Relaxed crystal structures

Al7ZrTa16O48 (Fmmm), relaxed in r2SCAN:
{"group": "Fmmm", "cell": {"a": 13.214, "b": 13.227, "c": 17.947}, "sites": [["Al", "4a", 0, 0, 0], ["Al", "8c", 0, 0.25, 0.25], ["Al", "8d", 0.25, 0, 0.25], ["Al", "8e", 0.25, 0.25, 0], ["Zr", "4b", 0, 0, 0.5], ["Ta", "8i", 0, 0, 0.1746], ["Ta", "8i", 0, 0, 0.3235], ["Ta", "16j", 0.25, 0.25, 0.1737], ["Ta", "16m", 0, 0.2438, 0.0851], ["Ta", "16n", 0.2453, 0, 0.0844], ["O", "8g", 0.1437, 0, 0], ["O", "8g", 0.3448, 0, 0], ["O", "16k", 0.25, 0.1376, 0.25], ["O", "16m", 0, 0.0965, 0.0798], ["O", "16m", 0, 0.1047, 0.4133], ["O", "16m", 0, 0.1135, 0.2498], ["O", "16n", 0.1511, 0, 0.1704], ["O", "16n", 0.1529, 0, 0.3316], ["O", "16o", 0.099, 0.2498, 0], ["O", "32p", 0.0979, 0.248, 0.1688], ["O", "32p", 0.2493, 0.152, 0.0792]]}

AlTa2O6 (Cmmm), no spin, relaxed in r2SCAN:
{"group": "Cmmm", "cell": {"a": 6.583, "b": 6.557, "c": 8.94}, "sites": [["Al", "2a", 0, 0, 0], ["Al", "2c", 0.5, 0, 0.5], ["Ta", "4k", 0, 0, 0.3471], ["Ta", "4l", 0, 0.5, 0.1688], ["O", "4g", 0.2999, 0, 0], ["O", "4j", 0, 0.2258, 0.5], ["O", "8o", 0.3045, 0, 0.3375], ["O", "8n", 0, 0.1956, 0.1586]]}

InAl7Ta16O48 (Fmmm), relaxed in r2SCAN:
{"group": "Fmmm", "cell": {"a": 13.197, "b": 13.219, "c": 17.971}, "sites": [["In", "4a", 0, 0, 0], ["Al", "4b", 0, 0, 0.5], ["Al", "8c", 0, 0.25, 0.25], ["Al", "8d", 0.25, 0, 0.25], ["Al", "8e", 0.25, 0.25, 0], ["Ta", "8i", 0, 0, 0.1774], ["Ta", "8i", 0, 0, 0.3269], ["Ta", "16j", 0.25, 0.25, 0.1738], ["Ta", "16m", 0, 0.2463, 0.4147], ["Ta", "16n", 0.2468, 0, 0.4149], ["O", "8h", 0, 0.1597, 0], ["O", "8h", 0, 0.3531, 0], ["O", "16l", 0.1372, 0.25, 0.25], ["O", "16m", 0, 0.1513, 0.3301], ["O", "16m", 0, 0.1532, 0.168], ["O", "16n", 0.0967, 0, 0.4205], ["O", "16n", 0.1044, 0, 0.0899], ["O", "16n", 0.1136, 0, 0.2508], ["O", "16o", 0.2489, 0.0989, 0], ["O", "32p", 0.152, 0.2489, 0.4205], ["O", "32p", 0.2477, 0.0982, 0.331]]}

LuAl7Ta16O48 (Fmmm), relaxed in r2SCAN:
{"group": "Fmmm", "cell": {"a": 13.22, "b": 13.233, "c": 17.979}, "sites": [["Lu", "4a", 0, 0, 0], ["Al", "4b", 0, 0, 0.5], ["Al", "8c", 0, 0.25, 0.25], ["Al", "8d", 0.25, 0, 0.25], ["Al", "8e", 0.25, 0.25, 0], ["Ta", "8i", 0, 0, 0.1777], ["Ta", "8i", 0, 0, 0.3268], ["Ta", "16j", 0.25, 0.25, 0.1739], ["Ta", "16m", 0, 0.2454, 0.4145], ["Ta", "16n", 0.2461, 0, 0.4147], ["O", "8h", 0, 0.1613, 0], ["O", "8h", 0, 0.3536, 0], ["O", "16l", 0.1371, 0.25, 0.25], ["O", "16m", 0, 0.1512, 0.3298], ["O", "16m", 0, 0.1533, 0.1677], ["O", "16n", 0.0962, 0, 0.4203], ["O", "16n", 0.1066, 0, 0.0915], ["O", "16n", 0.1136, 0, 0.2507], ["O", "16o", 0.2494, 0.0989, 0], ["O", "32p", 0.1518, 0.249, 0.4205], ["O", "32p", 0.2468, 0.0984, 0.331]]}

Al7CrTa16O48 (Fmmm), relaxed in r2SCAN:
{"group": "Fmmm", "cell": {"a": 13.119, "b": 13.132, "c": 17.976}, "sites": [["Al", "4a", 0, 0, 0], ["Al", "8c", 0, 0.25, 0.25], ["Al", "8d", 0.25, 0, 0.25], ["Al", "8e", 0.25, 0.25, 0], ["Cr", "4b", 0, 0, 0.5], ["Ta", "8i", 0, 0, 0.17], ["Ta", "8i", 0, 0, 0.3302], ["Ta", "16j", 0.25, 0.25, 0.1696], ["Ta", "16m", 0, 0.2483, 0.0806], ["Ta", "16n", 0.2485, 0, 0.081], ["O", "8g", 0.1423, 0, 0], ["O", "8g", 0.3521, 0, 0], ["O", "16k", 0.25, 0.1429, 0.25], ["O", "16m", 0, 0.0968, 0.0802], ["O", "16m", 0, 0.1, 0.4167], ["O", "16m", 0, 0.107, 0.2502], ["O", "16n", 0.1523, 0, 0.1705], ["O", "16n", 0.153, 0, 0.3305], ["O", "16o", 0.1069, 0.2504, 0], ["O", "32p", 0.0975, 0.2492, 0.17], ["O", "32p", 0.2494, 0.1526, 0.0803]]}

Al7Ta16AsO48 (Fmmm), relaxed in r2SCAN:
{"group": "Fmmm", "cell": {"a": 13.142, "b": 13.15, "c": 18.054}, "sites": [["Al", "4a", 0, 0, 0], ["Al", "8c", 0, 0.25, 0.25], ["Al", "8d", 0.25, 0, 0.25], ["Al", "8e", 0.25, 0.25, 0], ["Ta", "8i", 0, 0, 0.1693], ["Ta", "8i", 0, 0, 0.3269], ["Ta", "16j", 0.25, 0.25, 0.1698], ["Ta", "16m", 0, 0.2473, 0.0807], ["Ta", "16n", 0.2461, 0, 0.0817], ["As", "4b", 0, 0, 0.5], ["O", "8g", 0.1409, 0, 0], ["O", "8g", 0.3478, 0, 0], ["O", "16k", 0.25, 0.1432, 0.25], ["O", "16m", 0, 0.0968, 0.08], ["O", "16m", 0, 0.1013, 0.4115], ["O", "16m", 0, 0.1078, 0.249], ["O", "16n", 0.1518, 0, 0.1712], ["O", "16n", 0.1536, 0, 0.3305], ["O", "16o", 0.1065, 0.2525, 0], ["O", "32p", 0.0977, 0.2487, 0.1699], ["O", "32p", 0.2484, 0.1526, 0.0802]]}

BiAl7Ta16O48 (Fmmm), no spin, relaxed in r2SCAN:
{"group": "Fmmm", "cell": {"a": 13.253, "b": 13.269, "c": 18.033}, "sites": [["Bi", "4a", 0, 0, 0], ["Al", "4b", 0, 0, 0.5], ["Al", "8c", 0, 0.25, 0.25], ["Al", "8d", 0.25, 0, 0.25], ["Al", "8e", 0.25, 0.25, 0], ["Ta", "8i", 0, 0, 0.1796], ["Ta", "8i", 0, 0, 0.3272], ["Ta", "16j", 0.25, 0.25, 0.174], ["Ta", "16m", 0, 0.2432, 0.414], ["Ta", "16n", 0.245, 0, 0.4145], ["O", "8h", 0, 0.1666, 0], ["O", "8h", 0, 0.3556, 0], ["O", "16l", 0.1372, 0.25, 0.25], ["O", "16m", 0, 0.1506, 0.329], ["O", "16m", 0, 0.1538, 0.1671], ["O", "16n", 0.0959, 0, 0.4201], ["O", "16n", 0.1095, 0, 0.0969], ["O", "16n", 0.1138, 0, 0.2516], ["O", "16o", 0.2477, 0.0983, 0], ["O", "32p", 0.1518, 0.2481, 0.4205], ["O", "32p", 0.2457, 0.0988, 0.3309]]}

Al7Ta16AsO48 (Fmmm), no spin, relaxed in r2SCAN:
{"group": "Fmmm", "cell": {"a": 13.186, "b": 13.204, "c": 17.956}, "sites": [["As", "4a", 0, 0, 0], ["Al", "4b", 0, 0, 0.5], ["Al", "8c", 0, 0.25, 0.25], ["Al", "8d", 0.25, 0, 0.25], ["Al", "8e", 0.25, 0.25, 0], ["Ta", "8i", 0, 0, 0.177], ["Ta", "8i", 0, 0, 0.3268], ["Ta", "16j", 0.25, 0.25, 0.1737], ["Ta", "16m", 0, 0.2472, 0.4149], ["Ta", "16n", 0.2466, 0, 0.4152], ["O", "8h", 0, 0.1569, 0], ["O", "8h", 0, 0.3528, 0], ["O", "16l", 0.1373, 0.25, 0.25], ["O", "16m", 0, 0.1515, 0.3304], ["O", "16m", 0, 0.1531, 0.1683], ["O", "16n", 0.0969, 0, 0.4207], ["O", "16n", 0.1031, 0, 0.0884], ["O", "16n", 0.1135, 0, 0.2507], ["O", "16o", 0.2491, 0.0993, 0], ["O", "32p", 0.152, 0.2492, 0.4206], ["O", "32p", 0.2482, 0.0982, 0.3312]]}

Al7HfTa16O48 (Fmmm), relaxed in r2SCAN:
{"group": "Fmmm", "cell": {"a": 13.209, "b": 13.219, "c": 17.946}, "sites": [["Al", "4a", 0, 0, 0], ["Al", "8c", 0, 0.25, 0.25], ["Al", "8d", 0.25, 0, 0.25], ["Al", "8e", 0.25, 0.25, 0], ["Hf", "4b", 0, 0, 0.5], ["Ta", "8i", 0, 0, 0.1745], ["Ta", "8i", 0, 0, 0.3234], ["Ta", "16j", 0.25, 0.25, 0.1737], ["Ta", "16m", 0, 0.244, 0.0851], ["Ta", "16n", 0.2456, 0, 0.0843], ["O", "8g", 0.144, 0, 0], ["O", "8g", 0.3456, 0, 0], ["O", "16k", 0.25, 0.1376, 0.25], ["O", "16m", 0, 0.0966, 0.0797], ["O", "16m", 0, 0.104, 0.414], ["O", "16m", 0, 0.1136, 0.2498], ["O", "16n", 0.1512, 0, 0.1703], ["O", "16n", 0.1528, 0, 0.3315], ["O", "16o", 0.099, 0.2498, 0], ["O", "32p", 0.0979, 0.2483, 0.1688], ["O", "32p", 0.2494, 0.152, 0.0792]]}

Al7HfTa16O48 (Fmmm), relaxed in r2SCANh:
{"group": "Fmmm", "cell": {"a": 13.13, "b": 13.169, "c": 17.989}, "sites": [["Al", "4a", 0, 0, 0], ["Al", "8c", 0, 0.25, 0.25], ["Al", "8d", 0.25, 0, 0.25], ["Al", "8e", 0.25, 0.25, 0], ["Hf", "4b", 0, 0, 0.5], ["Ta", "8i", 0, 0, 0.1719], ["Ta", "8i", 0, 0, 0.3247], ["Ta", "16j", 0.25, 0.25, 0.1698], ["Ta", "16m", 0, 0.2447, 0.0809], ["Ta", "16n", 0.2445, 0, 0.0824], ["O", "8g", 0.1407, 0, 0], ["O", "8g", 0.347, 0, 0], ["O", "16k", 0.25, 0.1433, 0.25], ["O", "16m", 0, 0.0964, 0.0799], ["O", "16m", 0, 0.1025, 0.4135], ["O", "16m", 0, 0.1103, 0.2496], ["O", "16n", 0.152, 0, 0.1717], ["O", "16n", 0.1535, 0, 0.3307], ["O", "16o", 0.1066, 0.2519, 0], ["O", "32p", 0.098, 0.2485, 0.1695], ["O", "32p", 0.2484, 0.1522, 0.0802]]}

Al7Ta16SbO48 (Fmmm), relaxed in r2SCAN:
{"group": "Fmmm", "cell": {"a": 13.165, "b": 13.199, "c": 17.984}, "sites": [["Al", "4a", 0, 0, 0], ["Al", "8c", 0, 0.25, 0.25], ["Al", "8d", 0.25, 0, 0.25], ["Al", "8e", 0.25, 0.25, 0], ["Ta", "8i", 0, 0, 0.1739], ["Ta", "8i", 0, 0, 0.3234], ["Ta", "16j", 0.25, 0.25, 0.1697], ["Ta", "16m", 0, 0.2433, 0.0808], ["Ta", "16n", 0.2455, 0, 0.0826], ["Sb", "4b", 0, 0, 0.5], ["O", "8g", 0.1414, 0, 0], ["O", "8g", 0.3492, 0, 0], ["O", "16k", 0.25, 0.1432, 0.25], ["O", "16m", 0, 0.0968, 0.0795], ["O", "16m", 0, 0.0995, 0.4152], ["O", "16m", 0, 0.1124, 0.2485], ["O", "16n", 0.1521, 0, 0.1708], ["O", "16n", 0.1536, 0, 0.3304], ["O", "16o", 0.1066, 0.2536, 0], ["O", "32p", 0.0983, 0.2499, 0.1689], ["O", "32p", 0.2481, 0.1521, 0.08]]}

Al7Ta16SbO48 (Fmmm), no spin, relaxed in r2SCAN:
{"group": "Fmmm", "cell": {"a": 13.228, "b": 13.243, "c": 18.005}, "sites": [["Sb", "4a", 0, 0, 0], ["Al", "4b", 0, 0, 0.5], ["Al", "8c", 0, 0.25, 0.25], ["Al", "8d", 0.25, 0, 0.25], ["Al", "8e", 0.25, 0.25, 0], ["Ta", "8i", 0, 0, 0.1789], ["Ta", "8i", 0, 0, 0.3271], ["Ta", "16j", 0.25, 0.25, 0.1739], ["Ta", "16m", 0, 0.2447, 0.4144], ["Ta", "16n", 0.2453, 0, 0.4148], ["O", "8h", 0, 0.1623, 0], ["O", "8h", 0, 0.3549, 0], ["O", "16l", 0.1372, 0.25, 0.25], ["O", "16m", 0, 0.151, 0.3296], ["O", "16m", 0, 0.1535, 0.1676], ["O", "16n", 0.0963, 0, 0.4204], ["O", "16n", 0.1068, 0, 0.0935], ["O", "16n", 0.1138, 0, 0.2513], ["O", "16o", 0.2479, 0.0987, 0], ["O", "32p", 0.1518, 0.2485, 0.4206], ["O", "32p", 0.2468, 0.0985, 0.331]]}

ScAl7Ta16O48 (Fmmm), relaxed in r2SCAN:
{"group": "Fmmm", "cell": {"a": 13.19, "b": 13.208, "c": 17.937}, "sites": [["Sc", "4a", 0, 0, 0], ["Al", "4b", 0, 0, 0.5], ["Al", "8c", 0, 0.25, 0.25], ["Al", "8d", 0.25, 0, 0.25], ["Al", "8e", 0.25, 0.25, 0], ["Ta", "8i", 0, 0, 0.176], ["Ta", "8i", 0, 0, 0.3264], ["Ta", "16j", 0.25, 0.25, 0.1738], ["Ta", "16m", 0, 0.2471, 0.4149], ["Ta", "16n", 0.2468, 0, 0.415], ["O", "8h", 0, 0.1573, 0], ["O", "8h", 0, 0.3522, 0], ["O", "16l", 0.1371, 0.25, 0.25], ["O", "16m", 0, 0.1516, 0.3303], ["O", "16m", 0, 0.153, 0.1681], ["O", "16n", 0.0965, 0, 0.4205], ["O", "16n", 0.104, 0, 0.0873], ["O", "16n", 0.1134, 0, 0.2501], ["O", "16o", 0.2499, 0.4006, 0], ["O", "32p", 0.1519, 0.2495, 0.4206], ["O", "32p", 0.2478, 0.0982, 0.331]]}

GaAl7Ta16O48 (Fmmm), relaxed in r2SCAN:
{"group": "Fmmm", "cell": {"a": 13.138, "b": 13.181, "c": 17.906}, "sites": [["Ga", "4a", 0, 0, 0], ["Al", "4b", 0, 0, 0.5], ["Al", "8c", 0, 0.25, 0.25], ["Al", "8d", 0.25, 0, 0.25], ["Al", "8e", 0.25, 0.25, 0], ["Ta", "8i", 0, 0, 0.1743], ["Ta", "8i", 0, 0, 0.3265], ["Ta", "16j", 0.25, 0.25, 0.1736], ["Ta", "16m", 0, 0.249, 0.4154], ["Ta", "16n", 0.2488, 0, 0.4154], ["O", "8h", 0, 0.1531, 0], ["O", "8h", 0, 0.3512, 0], ["O", "16l", 0.1372, 0.25, 0.25], ["O", "16m", 0, 0.1519, 0.3309], ["O", "16m", 0, 0.1526, 0.1687], ["O", "16n", 0.0975, 0, 0.4206], ["O", "16n", 0.0995, 0, 0.0826], ["O", "16n", 0.113, 0, 0.2503], ["O", "16o", 0.2495, 0.0997, 0], ["O", "32p", 0.1522, 0.2496, 0.4206], ["O", "32p", 0.2494, 0.0978, 0.3312]]}
